Relaxed structures from a DFT study of one H2 molecule in organosilicate glass (SiCOH) with one methyl group to three Si (modelled as Si30C10O55H30)

They can include metastable forms, forms that only their symmetry keeps from distorting, and reference structures, such as a clean host or a free molecule. Many lattices were held, and may come from another functional. Learned potentials proposed many of the starting structures, and made any amorphous part.

A cell of the film with one added H2 (10 C, 32 H, 55 O and 30 Si atoms), relaxed in r2SCAN+rVV10:
127
Lattice="12.0529 -0.1665 0.149 -0.1665 11.8521 0.194 0.1479 0.1981 12.4905" pbc="T T T"
O 10.4 0.081 0.247
O 3.812 9.136 0.517
C 8.334 9.482 0.537
H 2.911 3.981 0.553
H 9.41 9.652 0.58
O 4.225 1.182 0.691
Si 2.644 1.563 0.747
Si 8.737 5.389 0.763
H 7.846 10.337 1.008
O 5.663 7.345 1.125
H 8.098 8.598 1.134
O 6.647 2.121 1.176
C 2.366 3.314 1.23
H 1.302 3.57 1.18
H 10.253 7.276 1.172
O 9.306 2.144 1.426
Si 10.111 0.769 1.679
Si 5.452 1.178 1.716
O 7.95 4.347 1.739
H 2.778 6.37 1.675
Si 4.409 8.207 1.715
O 1.885 0.537 1.786
C 9.724 6.542 1.787
Si 7.912 2.762 1.963
O 5.858 11.526 2.135
H 2.72 3.503 2.249
H 10.47 5.951 2.329
C 3.135 7.088 2.42
O 11.475 1.091 2.493
H 9.12 7.078 2.524
O 9.012 11.608 2.7
H 2.277 7.662 2.782
Si 0.73 0.474 2.921
O 4.984 9.149 2.916
O 4.913 1.726 3.157
H 11.735 7.736 3.156
H 3.549 6.525 3.263
Si 5.718 10.49 3.384
O 0.118 10.803 3.449
O 7.773 2.408 3.521
O 7.207 10.154 3.94
Si 8.597 10.967 4.121
C 11.736 7.917 4.233
O 1.25 1.178 4.275
H 0.673 7.828 4.474
Si 4.94 1.014 4.622
Si 11.359 9.664 4.633
O 9.752 9.953 4.58
O 4.867 11.255 4.551
H 11.006 7.243 4.692
O 8.577 0.341 4.98
Si 7.783 1.761 4.989
O 3.636 1.444 5.428
O 6.247 1.511 5.443
H 6.273 7.763 5.447
H 1.752 3.938 5.595
Si 2.03 1.493 5.665
O 8.52 2.82 5.936
H 6.969 6.212 5.951
H 5.214 6.454 6.003
C 6.181 6.942 6.166
H 2.579 7.365 6.163
O 11.817 9.989 6.151
C 1.503 3.132 6.294
H 2.852 8.014 6.407
H 0.42 3.141 6.454
O 1.723 0.351 6.771
H 11.959 6.676 7.039
H 1.985 3.341 7.254
Si 8.928 3.226 7.434
O 9.721 4.632 7.403
H 0.731 5.454 7.619
Si 11.323 10.108 7.679
C 0.04 6.277 7.817
Si 6.333 7.552 7.891
O 3.199 10.306 7.92
O 10.492 11.474 7.894
O 10.381 8.854 8.037
O 9.88 2.063 8.056
O 7.768 8.304 8.083
O 5.167 8.635 8.214
Si 1.918 11.248 8.204
O 8.101 0.085 8.285
O 7.581 3.338 8.318
H 3.645 4.692 8.344
Si 9.641 0.532 8.533
H 0.504 6.948 8.546
O 0.609 10.305 8.454
Si 10.486 5.479 8.585
O 6.221 6.306 8.937
Si 9.161 8.223 8.893
Si 4.462 9.918 8.87
O 5.44 11.209 8.9
H 3.12 6.199 9.111
O 9.527 6.67 9.135
O 2.424 0.281 9.332
C 3.596 5.23 9.298
Si 6.743 11.847 9.597
O 10.681 4.455 9.822
Si 7.164 3.007 9.853
O 6.619 1.488 9.96
H 2.957 4.654 9.976
Si 5.292 5.451 9.966
O 9.856 0.436 10.137
O 5.987 4.012 10.267
O 9.037 9.046 10.28
O 3.954 9.555 10.357
O 0.236 0.345 10.678
H 1.297 8.019 10.658
Si 1.831 0.258 10.84
O 8.484 3.2 10.779
O 7.196 10.912 10.824
Si 9.992 3.726 11.08
O 6.667 8.405 11.239
Si 10.916 0.861 11.275
Si 7.859 9.52 11.315
O 10.968 2.472 11.405
O 5.243 6.227 11.405
H 2.503 7.014 11.489
C 1.926 7.942 11.552
O 2.286 1.535 11.71
Si 3.023 9.415 11.679
O 2.104 10.756 11.79
Si 6.37 7.11 12.16
O 9.922 4.771 12.303
O 7.76 6.304 12.331
H 1.26 7.874 12.419

A cell of the film with one added H2 (10 C, 32 H, 55 O and 30 Si atoms), relaxed in r2SCAN+rVV10:
127
Lattice="12.0529 -0.1665 0.149 -0.1665 11.8521 0.194 0.1479 0.1981 12.4905" pbc="T T T"
O 10.386 0.076 0.247
O 3.815 9.132 0.518
C 8.335 9.48 0.532
H 2.893 3.976 0.558
H 9.41 9.654 0.576
O 4.22 1.19 0.693
Si 2.636 1.558 0.756
Si 8.745 5.388 0.764
H 7.843 10.335 1.001
O 5.669 7.343 1.127
H 8.101 8.597 1.131
O 6.642 2.129 1.182
C 2.347 3.309 1.234
H 1.282 3.56 1.176
H 10.242 7.293 1.158
O 9.304 2.14 1.431
Si 10.106 0.764 1.68
Si 5.447 1.184 1.719
O 7.96 4.349 1.746
H 2.789 6.363 1.672
Si 4.412 8.204 1.715
O 1.891 0.531 1.804
C 9.732 6.55 1.777
Si 7.912 2.765 1.968
O 5.853 11.532 2.137
H 2.695 3.502 2.254
H 10.492 5.964 2.305
C 3.141 7.082 2.418
O 11.475 1.084 2.487
H 9.132 7.074 2.527
O 9.01 11.604 2.706
H 2.279 7.652 2.778
Si 0.725 0.466 2.928
O 4.984 9.15 2.914
O 4.905 1.729 3.159
H 11.727 7.729 3.161
H 3.553 6.518 3.261
Si 5.713 10.493 3.385
O 0.108 10.795 3.449
O 7.767 2.408 3.525
H 10.999 3.56 3.761
O 7.201 10.158 3.944
Si 8.592 10.968 4.128
C 11.726 7.909 4.238
O 1.229 1.17 4.287
H 10.615 3.944 4.273
H 0.662 7.817 4.482
O 4.859 11.256 4.55
Si 4.929 1.014 4.623
Si 11.352 9.658 4.637
O 9.745 9.953 4.589
H 10.993 7.236 4.694
O 8.572 0.345 4.985
Si 7.773 1.762 4.994
O 3.621 1.44 5.427
O 6.237 1.512 5.445
H 6.279 7.773 5.453
H 1.727 3.931 5.605
Si 2.016 1.488 5.673
O 8.503 2.824 5.942
H 6.886 6.179 5.94
H 5.149 6.523 6.004
C 6.143 6.953 6.165
O 11.817 9.984 6.153
C 1.488 3.125 6.305
H 0.405 3.128 6.471
O 1.716 0.348 6.782
H 11.979 6.662 7.043
H 1.975 3.335 7.262
Si 8.935 3.224 7.434
O 9.739 4.625 7.396
H 0.751 5.449 7.643
Si 11.325 10.098 7.682
C 0.054 6.271 7.827
Si 6.326 7.546 7.893
O 3.201 10.306 7.922
O 10.496 11.463 7.902
O 9.888 2.056 8.043
O 10.382 8.842 8.034
O 7.771 8.281 8.077
O 5.173 8.636 8.23
Si 1.916 11.24 8.21
O 8.105 0.082 8.28
O 7.6 3.346 8.333
H 3.654 4.628 8.377
Si 9.644 0.529 8.53
O 0.611 10.291 8.456
Si 10.497 5.469 8.585
H 0.505 6.95 8.558
O 6.209 6.295 8.934
Si 9.163 8.209 8.889
Si 4.464 9.923 8.873
O 5.441 11.215 8.896
H 3.108 6.143 9.114
O 9.534 6.657 9.135
O 2.417 0.27 9.342
C 3.599 5.186 9.318
Si 6.748 11.845 9.592
O 10.686 4.443 9.82
Si 7.18 3.004 9.864
O 6.632 1.486 9.96
H 2.971 4.615 10.01
Si 5.295 5.439 9.975
O 9.851 0.444 10.136
O 6.008 4.011 10.285
O 9.036 9.035 10.274
O 3.955 9.568 10.363
O 0.226 0.326 10.683
H 1.312 8.004 10.65
Si 1.821 0.243 10.849
O 8.498 3.187 10.794
O 7.2 10.904 10.815
Si 10.005 3.72 11.086
O 6.669 8.398 11.239
Si 10.913 0.856 11.277
Si 7.86 9.512 11.31
O 10.982 2.467 11.412
O 5.244 6.223 11.409
H 2.522 7.005 11.484
C 1.939 7.929 11.546
O 2.266 1.52 11.725
Si 3.025 9.41 11.681
O 2.094 10.742 11.801
Si 6.373 7.104 12.163
O 9.932 4.77 12.306
O 7.763 6.297 12.332
H 1.27 7.855 12.411

A cell of the film with one added H2 (10 C, 32 H, 55 O and 30 Si atoms), relaxed in r2SCAN+rVV10:
127
Lattice="12.0529 -0.1665 0.149 -0.1665 11.8521 0.194 0.1479 0.1981 12.4905" pbc="T T T"
O 10.391 0.073 0.25
O 3.822 9.14 0.529
C 8.331 9.474 0.546
H 2.945 3.967 0.559
H 9.408 9.644 0.589
O 4.222 1.154 0.689
Si 2.645 1.554 0.755
Si 8.732 5.381 0.764
H 7.843 10.329 1.018
O 5.655 7.329 1.136
H 8.095 8.589 1.142
O 6.64 2.103 1.177
C 2.395 3.309 1.242
H 1.335 3.581 1.201
H 10.241 7.27 1.201
O 9.3 2.136 1.425
Si 10.105 0.762 1.683
Si 5.447 1.157 1.717
O 7.938 4.334 1.73
H 2.79 6.351 1.686
Si 4.405 8.201 1.725
O 1.883 0.537 1.799
C 9.712 6.527 1.804
Si 7.904 2.751 1.961
O 5.857 11.508 2.144
H 2.763 3.492 2.257
H 10.456 5.933 2.345
C 3.112 7.097 2.419
O 11.469 1.084 2.496
H 9.1 7.051 2.544
H 2.237 7.68 2.722
O 9.006 11.603 2.708
Si 0.724 0.471 2.929
O 4.985 9.133 2.93
O 4.903 1.706 3.155
H 11.721 7.73 3.165
H 5.714 4.938 3.349
H 3.491 6.566 3.297
Si 5.717 10.477 3.398
O 7.769 2.401 3.52
O 0.115 10.798 3.456
H 5.347 4.502 3.829
O 7.207 10.144 3.953
Si 8.593 10.965 4.131
C 11.73 7.912 4.241
O 1.235 1.175 4.286
H 0.67 7.821 4.476
Si 4.932 1.005 4.625
Si 11.357 9.661 4.641
O 9.75 9.955 4.592
O 4.867 11.244 4.563
H 11.001 7.24 4.705
O 8.568 0.341 4.987
Si 7.774 1.761 4.991
O 3.626 1.442 5.425
O 6.237 1.515 5.442
H 6.31 7.77 5.458
H 1.733 3.93 5.625
Si 2.021 1.484 5.674
O 8.507 2.823 5.937
H 6.895 6.172 5.954
H 5.162 6.531 5.994
C 6.157 6.953 6.17
O 11.818 9.982 6.16
C 1.487 3.116 6.315
H 0.403 3.118 6.471
O 1.726 0.338 6.777
H 11.966 6.663 7.04
H 1.965 3.32 7.278
Si 8.923 3.225 7.434
O 9.721 4.628 7.405
H 0.738 5.448 7.634
Si 11.322 10.104 7.687
C 0.044 6.271 7.822
Si 6.327 7.545 7.899
O 3.198 10.298 7.933
O 10.494 11.472 7.898
O 10.377 8.852 8.046
O 9.874 2.058 8.052
O 7.768 8.288 8.089
O 5.168 8.629 8.236
Si 1.917 11.239 8.214
O 8.101 0.076 8.29
O 7.58 3.338 8.325
H 3.646 4.652 8.366
Si 9.64 0.529 8.535
O 0.606 10.299 8.464
Si 10.489 5.472 8.588
H 0.5 6.947 8.552
O 6.212 6.293 8.939
Si 9.16 8.214 8.901
Si 4.461 9.915 8.882
O 5.439 11.206 8.907
H 3.106 6.16 9.121
O 9.533 6.663 9.143
O 2.419 0.275 9.342
C 3.594 5.199 9.314
Si 6.744 11.841 9.602
O 10.685 4.446 9.822
Si 7.168 3.002 9.86
O 6.624 1.483 9.964
H 2.965 4.622 10
Si 5.29 5.439 9.974
O 9.856 0.437 10.139
O 5.995 4.007 10.282
O 9.029 9.036 10.288
O 3.954 9.558 10.372
O 0.232 0.334 10.688
H 1.303 8.012 10.681
O 8.49 3.191 10.783
O 7.198 10.909 10.831
Si 1.827 0.253 10.851
Si 9.998 3.721 11.084
Si 10.915 0.855 11.281
O 6.658 8.404 11.253
Si 7.855 9.514 11.324
O 10.973 2.467 11.412
O 5.239 6.222 11.41
H 2.515 7.014 11.511
C 1.935 7.939 11.573
O 2.275 1.533 11.721
Si 3.027 9.417 11.694
O 2.105 10.755 11.807
Si 6.364 7.104 12.169
O 9.922 4.769 12.304
O 7.757 6.302 12.335
H 1.272 7.87 12.442

A cell of the film with one added H2 (10 C, 32 H, 55 O and 30 Si atoms), relaxed in r2SCAN+rVV10:
127
Lattice="12.0529 -0.1665 0.149 -0.1665 11.8521 0.194 0.1479 0.1981 12.4905" pbc="T T T"
O 10.37 0.041 0.221
H 2.886 3.936 0.535
O 3.785 9.094 0.509
C 8.308 9.44 0.531
H 9.384 9.614 0.581
O 4.2 1.14 0.663
Si 2.618 1.518 0.729
Si 8.717 5.349 0.735
H 7.814 10.294 0.999
O 6.628 2.071 1.141
O 5.643 7.307 1.108
H 8.07 8.555 1.125
C 2.339 3.269 1.212
H 1.276 3.526 1.159
H 10.228 7.236 1.16
O 9.287 2.107 1.402
Si 10.088 0.729 1.655
Si 5.429 1.136 1.687
O 7.921 4.304 1.702
H 2.756 6.331 1.664
Si 4.389 8.166 1.704
O 1.869 0.493 1.776
C 9.701 6.495 1.769
Si 7.888 2.721 1.931
O 5.829 11.483 2.113
H 2.692 3.458 2.231
H 10.448 5.902 2.307
C 3.122 7.041 2.412
O 11.455 1.047 2.465
H 9.095 7.023 2.511
O 8.987 11.574 2.681
H 2.268 7.611 2.789
Si 0.706 0.432 2.903
O 4.964 9.109 2.903
O 4.892 1.693 3.124
H 11.693 7.702 3.13
H 3.545 6.468 3.243
Si 5.69 10.456 3.369
O 0.092 10.761 3.431
O 7.745 2.374 3.491
O 7.179 10.128 3.93
Si 8.571 10.94 4.106
C 11.692 7.876 4.208
O 1.215 1.138 4.26
H 0.625 7.776 4.452
O 4.835 11.227 4.529
Si 4.911 0.988 4.593
Si 11.33 9.625 4.615
O 9.725 9.927 4.569
H 10.954 7.206 4.659
O 8.553 0.319 4.96
Si 7.754 1.736 4.963
O 3.605 1.428 5.392
O 6.218 1.485 5.415
H 6.274 7.726 5.436
Si 2.001 1.449 5.647
H 1.682 3.892 5.621
H 2.794 7.785 5.666
O 8.485 2.802 5.907
H 6.959 6.169 5.938
H 5.206 6.42 5.982
H 2.945 8.36 6.116
O 11.796 9.942 6.133
C 6.174 6.903 6.151
C 1.448 3.069 6.303
H 0.365 3.055 6.464
O 1.723 0.291 6.742
H 11.947 6.633 7.009
H 1.926 3.269 7.268
Si 8.905 3.196 7.405
O 9.703 4.599 7.38
H 0.723 5.421 7.606
Si 11.307 10.068 7.662
C 0.026 6.243 7.793
Si 6.318 7.507 7.879
O 3.187 10.258 7.912
O 10.485 11.44 7.874
O 9.856 2.025 8.014
O 10.359 8.82 8.027
O 7.75 8.263 8.08
O 5.149 8.585 8.205
Si 1.905 11.199 8.186
O 8.088 0.038 8.262
O 7.564 3.306 8.299
H 3.644 4.609 8.34
O 0.594 10.258 8.434
Si 9.625 0.497 8.504
H 0.482 6.922 8.519
Si 10.473 5.441 8.562
O 6.203 6.257 8.921
Si 9.145 8.182 8.885
Si 4.45 9.87 8.862
O 5.43 11.159 8.89
H 3.1 6.12 9.087
O 9.516 6.629 9.121
O 2.401 0.237 9.314
C 3.586 5.159 9.286
Si 6.734 11.804 9.579
Si 7.156 2.967 9.835
O 10.673 4.412 9.794
O 6.61 1.448 9.935
H 2.952 4.584 9.97
Si 5.279 5.404 9.954
O 9.837 0.414 10.109
O 5.987 3.973 10.265
O 9.022 9.001 10.275
O 3.94 9.511 10.35
H 1.285 7.966 10.639
O 0.21 0.292 10.657
Si 1.805 0.209 10.821
O 8.481 3.152 10.755
O 7.192 10.879 10.812
Si 9.986 3.687 11.056
O 6.644 8.373 11.224
Si 10.897 0.823 11.252
Si 7.842 9.48 11.305
O 10.964 2.435 11.386
O 5.223 6.19 11.387
H 2.492 6.967 11.475
C 1.911 7.893 11.535
O 2.251 1.486 11.696
Si 3.002 9.369 11.666
O 2.08 10.708 11.772
Si 6.349 7.074 12.142
O 9.906 4.736 12.275
O 7.742 6.272 12.306
H 1.242 7.822 12.4

A cell of the film with one added H2 (10 C, 32 H, 55 O and 30 Si atoms), relaxed in r2SCAN+rVV10:
127
Lattice="12.0529 -0.1665 0.149 -0.1665 11.8521 0.194 0.1479 0.1981 12.4905" pbc="T T T"
O 10.432 0.105 0.257
O 3.86 9.165 0.53
C 8.373 9.512 0.547
H 2.942 4.007 0.569
H 9.45 9.68 0.594
O 4.27 1.223 0.704
Si 2.685 1.588 0.761
Si 8.792 5.42 0.775
H 7.885 10.372 1.01
O 5.714 7.376 1.139
H 8.131 8.634 1.149
O 6.692 2.165 1.195
C 2.393 3.338 1.241
H 1.328 3.589 1.18
H 10.302 7.317 1.153
O 9.352 2.172 1.442
Si 10.153 0.794 1.69
Si 5.496 1.22 1.73
H 2.837 6.395 1.684
Si 4.458 8.238 1.727
O 1.936 0.558 1.804
O 8.014 4.383 1.764
C 9.783 6.586 1.78
Si 7.962 2.798 1.982
O 5.901 11.567 2.15
H 2.736 3.528 2.263
H 10.536 6.001 2.318
C 3.186 7.115 2.43
O 11.523 1.113 2.496
H 9.184 7.124 2.52
O 9.056 11.636 2.716
H 2.322 7.685 2.786
Si 0.774 0.494 2.932
O 5.029 9.184 2.925
O 4.954 1.765 3.17
H 11.781 7.758 3.172
H 3.596 6.554 3.276
Si 5.757 10.528 3.397
O 7.817 2.439 3.538
O 0.156 10.824 3.457
H 11.056 3.602 3.808
O 7.244 10.192 3.958
Si 8.638 10.999 4.138
C 11.775 7.939 4.248
O 1.284 1.198 4.289
H 10.694 3.961 4.353
H 0.71 7.849 4.496
Si 4.976 1.05 4.634
Si 11.398 9.689 4.644
O 9.791 9.981 4.594
O 4.901 11.291 4.56
H 11.042 7.265 4.702
O 8.621 0.375 4.997
Si 7.821 1.792 5.006
O 3.67 1.485 5.436
O 6.285 1.54 5.456
H 6.343 7.788 5.468
H 1.738 3.955 5.623
Si 2.063 1.514 5.68
O 8.548 2.853 5.957
H 6.954 6.2 5.965
H 5.215 6.533 6.012
C 6.205 6.969 6.182
O 11.86 10.015 6.161
C 1.514 3.141 6.32
H 0.432 3.127 6.491
O 1.773 0.364 6.78
H 12.023 6.689 7.053
H 2.002 3.355 7.277
Si 8.975 3.257 7.45
O 9.777 4.659 7.408
H 0.791 5.471 7.647
Si 11.368 10.132 7.69
C 0.099 6.296 7.835
Si 6.372 7.567 7.909
O 3.244 10.324 7.936
O 10.544 11.502 7.907
O 10.421 8.88 8.043
O 9.927 2.09 8.062
O 7.813 8.309 8.098
O 5.215 8.656 8.239
Si 1.963 11.265 8.216
O 8.151 0.109 8.29
O 7.638 3.378 8.347
H 3.695 4.653 8.393
Si 9.689 0.559 8.541
O 0.653 10.322 8.464
Si 10.541 5.5 8.596
H 0.555 6.97 8.566
Si 9.209 8.242 8.905
Si 4.51 9.944 8.883
O 5.488 11.236 8.901
O 6.252 6.317 8.951
H 3.148 6.166 9.133
O 9.586 6.692 9.149
O 2.462 0.301 9.345
C 3.64 5.209 9.335
Si 6.791 11.87 9.6
O 10.726 4.471 9.83
Si 7.219 3.03 9.877
O 6.673 1.511 9.967
H 3.014 4.635 10.026
Si 5.337 5.463 9.992
O 9.9 0.469 10.146
O 6.045 4.033 10.302
O 9.084 9.067 10.291
O 4.008 9.593 10.375
O 0.276 0.36 10.695
H 1.358 8.035 10.664
O 8.539 3.212 10.805
O 7.242 10.931 10.825
Si 1.872 0.276 10.854
Si 10.046 3.748 11.096
O 6.716 8.424 11.249
Si 10.96 0.885 11.287
Si 7.904 9.541 11.323
O 11.025 2.496 11.421
O 5.286 6.25 11.425
H 2.569 7.036 11.496
C 1.986 7.96 11.559
O 2.325 1.553 11.725
Si 3.073 9.441 11.691
O 2.145 10.775 11.805
Si 6.417 7.132 12.176
O 9.975 4.798 12.315
O 7.805 6.323 12.346
H 1.319 7.887 12.425

A cell of the film with one added H2 (10 C, 32 H, 55 O and 30 Si atoms), relaxed in r2SCAN+rVV10:
127
Lattice="11.9381 -0.1924 -0.2767 -0.1928 12.2302 -0.2485 -0.2786 -0.251 11.684" pbc="T T T"
Si 3.569 7.66 -0.202
C 9.129 9.729 -0.222
O 3.024 9.182 -0.088
O 5.817 3.096 0.014
O 1.305 11.134 -0.005
O 3.37 4.144 0.07
O 0.782 4.563 0.114
O 2.41 6.608 0.181
Si 7.425 10.218 0.237
H 0.071 1.553 0.319
Si 4.254 2.809 0.326
Si 2.205 5.078 0.709
O 10.337 5.085 0.698
H 9.765 9.756 0.665
O 7.741 4.696 0.827
O 4.829 7.403 0.759
O 7.402 11.646 1.039
H 1.502 2.04 1.231
C 0.605 1.417 1.262
O 6.803 9.108 1.251
Si 0.871 11.903 1.349
H 9.462 2.187 1.648
H 11.721 7.683 1.592
Si 9.122 4.631 1.679
O 11.574 10.861 1.717
O 4.145 2.475 1.933
Si 5.785 8.031 1.878
H -0.023 1.796 2.073
H 1.425 8.429 2.249
C 9.444 2.976 2.409
C 2.212 5.011 2.549
O 6.618 6.834 2.54
O 2.067 11.877 2.48
Si 6.853 -0.121 2.638
O 6.48 1.44 2.559
C 0.407 8.333 2.645
O 5.276 11.283 2.623
H 10.408 2.973 2.929
H 2.104 3.979 2.899
O 8.974 5.725 2.884
Si 11.674 9.761 2.916
H 3.152 5.405 2.951
H 1.391 5.603 2.964
O 4.857 8.713 3.019
Si 5.241 2.324 3.102
H 8.669 2.713 3.135
O 5.859 3.756 3.543
H 0.451 7.654 3.504
O 10.158 9.602 3.455
Si 7.768 6.518 3.616
Si 4.848 10.161 3.72
O 7.611 11.854 3.682
Si 2.092 11.413 4.042
O 8.33 7.877 4.259
O 3.379 10.462 4.289
O 0.72 10.607 4.342
O 4.582 1.663 4.425
Si 9.396 8.987 4.727
O 7.106 5.661 4.82
H 0.575 3.416 4.916
O 5.959 10.202 4.912
Si 6.249 4.314 5.011
Si 7.315 11.094 5.082
H 0.441 2.722 5.151
H 10.174 5.246 5.184
O 2.419 0.461 5.289
O 8.578 10.174 5.458
Si 3.725 1.297 5.748
O 10.484 8.361 5.723
O 7.186 3.201 5.777
O 4.868 4.612 5.819
C 10.124 5.547 6.235
O 7.268 -0.08 6.525
H 9.07 5.66 6.511
O 0.704 7.093 6.453
O 3.291 2.635 6.55
Si 11.048 7.098 6.557
O 4.636 0.372 6.716
H 10.537 4.729 6.837
Si 3.726 4.156 6.889
O 2.396 5.08 6.852
H 7.422 9.018 7.277
Si 7.395 3.066 7.388
Si 1.872 6.513 7.415
Si 6.054 0.387 7.496
O 3.164 7.501 7.456
O 6.378 1.914 7.934
O 8.876 2.745 7.963
O 6.99 4.525 7.952
O 10.951 7.514 8.134
H 8.495 10.031 8.25
O 5.598 6.681 8.273
C 7.63 9.365 8.292
H 2.2 9.683 8.336
O 4.39 4.312 8.371
O 5.801 11.636 8.522
Si 4.345 7.678 8.554
O 4.834 9.202 8.558
Si 5.743 5.144 8.761
H 1.182 11.044 8.801
O 1.213 6.421 8.911
H 7.911 8.481 8.873
Si 6.111 10.108 9.013
C 2.026 10.421 9.122
H 2.909 11.061 9.18
H 8.719 0.164 9.49
H 10.466 0.46 9.452
Si 9.153 2.546 9.582
Si -0.027 7.229 9.629
C 9.524 0.778 9.91
H 3.665 1.404 9.91
O 3.762 7.18 9.965
O 10.352 3.527 10.062
O 6.075 5.014 10.334
O 11.091 6.051 10.321
O 7.793 2.97 10.368
O 0.429 8.528 10.471
O 6.163 10.124 10.635
Si 1.562 9.68 10.74
H 9.301 10.144 10.719
H 9.569 0.572 10.985
H 2.384 0.921 11.031
C 3.447 1.156 10.956
Si 10.981 4.626 11.072
H 8.87 8.46 11.059
H 4.021 0.258 11.211
Si 6.721 3.819 11.232

A cell of the film with one added H2 (10 C, 32 H, 55 O and 30 Si atoms), relaxed in r2SCAN+rVV10:
127
Lattice="11.9381 -0.1924 -0.2767 -0.1928 12.2302 -0.2485 -0.2786 -0.251 11.684" pbc="T T T"
Si 3.565 7.64 -0.197
C 9.129 9.702 -0.221
O 3.02 9.162 -0.079
O 5.814 3.094 0.044
O 1.293 11.109 -0.003
O 3.358 4.118 0.075
O 0.777 4.546 0.098
H 0.145 1.548 0.25
O 2.407 6.586 0.186
Si 7.427 10.196 0.243
Si 4.252 2.792 0.343
Si 2.195 5.057 0.711
O 10.349 5.08 0.713
H 9.767 9.727 0.665
O 7.752 4.694 0.817
O 4.828 7.382 0.759
O 7.41 11.623 1.046
C 0.61 1.409 1.228
H 1.507 2.032 1.262
O 6.802 9.085 1.255
Si 0.861 11.896 1.341
H 11.706 7.697 1.566
H 9.459 2.18 1.656
Si 9.125 4.627 1.682
O 11.556 10.872 1.718
Si 5.781 8.011 1.881
H -0.075 1.785 1.993
O 4.135 2.466 1.951
H 1.41 8.439 2.229
C 9.437 2.971 2.414
O 6.473 1.422 2.548
C 2.184 4.99 2.55
O 6.608 6.814 2.55
O 2.057 11.869 2.472
Si 6.85 -0.138 2.637
C 0.392 8.34 2.623
O 5.273 11.264 2.614
H 10.397 2.966 2.943
H 2.048 3.964 2.906
O 8.972 5.721 2.885
Si 11.66 9.763 2.91
H 3.13 5.364 2.959
H 1.375 5.605 2.955
O 4.848 8.696 3.018
Si 5.242 2.308 3.108
H 8.656 2.71 3.135
O 5.868 3.737 3.547
H 0.435 7.652 3.476
O 10.148 9.599 3.457
Si 7.764 6.507 3.621
Si 4.84 10.147 3.714
O 7.599 11.848 3.689
Si 2.084 11.406 4.033
O 8.32 7.871 4.258
O 3.37 10.453 4.279
O 0.712 10.601 4.336
O 4.597 1.641 4.435
Si 9.386 8.98 4.728
O 7.113 5.644 4.827
O 5.948 10.189 4.909
Si 6.253 4.299 5.016
Si 7.301 11.083 5.086
H 10.184 5.23 5.184
O 2.416 0.454 5.279
O 8.566 10.165 5.46
Si 3.72 1.285 5.749
O 10.474 8.35 5.723
O 7.187 3.186 5.785
O 4.87 4.6 5.818
C 10.129 5.534 6.234
O 7.248 -0.094 6.53
O 3.281 2.63 6.536
H 9.074 5.64 6.508
O 0.701 7.093 6.454
Si 11.044 7.09 6.555
O 4.615 0.361 6.734
H 10.546 4.72 6.839
O 2.397 5.078 6.838
Si 3.722 4.148 6.883
H 7.415 9.01 7.279
Si 7.389 3.049 7.396
Si 1.868 6.505 7.412
Si 6.038 0.375 7.505
O 3.159 7.493 7.462
O 6.365 1.903 7.938
O 8.867 2.724 7.972
O 6.987 4.511 7.955
O 10.944 7.503 8.134
H 8.489 10.024 8.25
O 5.592 6.667 8.28
C 7.625 9.356 8.294
H 2.199 9.678 8.337
O 4.384 4.298 8.366
O 5.793 11.624 8.531
Si 4.34 7.664 8.56
O 4.832 9.187 8.567
H 1.362 2.806 8.727
Si 5.737 5.127 8.763
H 1.199 11.047 8.817
O 1.205 6.399 8.906
H 7.91 8.472 8.874
Si 6.108 10.096 9.021
C 2.035 10.41 9.131
H 2.925 11.039 9.196
H 1.298 3.21 9.35
H 8.74 0.138 9.496
H 10.481 0.462 9.462
Si 9.141 2.527 9.591
Si -0.031 7.214 9.625
C 9.534 0.764 9.919
H 3.685 1.374 9.931
O 3.752 7.163 9.968
O 10.327 3.521 10.075
O 6.067 4.993 10.335
O 11.085 6.039 10.321
O 7.775 2.938 10.374
O 0.432 8.509 10.466
O 6.164 10.109 10.642
Si 1.562 9.661 10.743
H 9.301 10.115 10.719
H 9.582 0.557 10.994
C 3.468 1.128 10.978
H 2.408 0.88 11.052
Si 10.974 4.617 11.075
H 8.865 8.432 11.061
H 4.054 0.239 11.239
Si 6.717 3.805 11.238
